Relaxed surfaces of ScLaSb2 (R-3m)

Miller indices refer to the conventional cell with roughly a = 4.4 Å, c = 21.5 Å. A slab's termination, or an adsorbate's site, needn't be the most stable one. Unless it was free, the lattice is the bulk crystal's, which may come from another functional.

A (10-14) slab (5 La, 10 Sb and 5 Sc atoms), relaxed in r2SCAN:
20
Lattice="4.4144 0 0 0 8.777 0 0 0 28.3253" pbc="T T F"
Sb 0 4.574 7.781
La 2.207 2.177 7.944
Sb 0 8.595 7.942
Sc 2.207 6.584 8.137
Sc 0 0 10.992
Sb 2.207 6.747 10.989
Sb 2.207 2.022 11.131
La 0 4.371 11.055
Sb 0 0.197 14.025
Sc 2.207 2.22 14.163
La 2.207 6.609 14.163
Sb 0 4.244 14.301
Sb 2.207 2.419 17.194
La 0 0.07 17.271
Sc 0 4.441 17.333
Sb 2.207 6.47 17.336
Sc 2.207 6.633 20.188
La 2.207 2.263 20.381
Sb 0 4.622 20.383
Sb 0 8.643 20.545
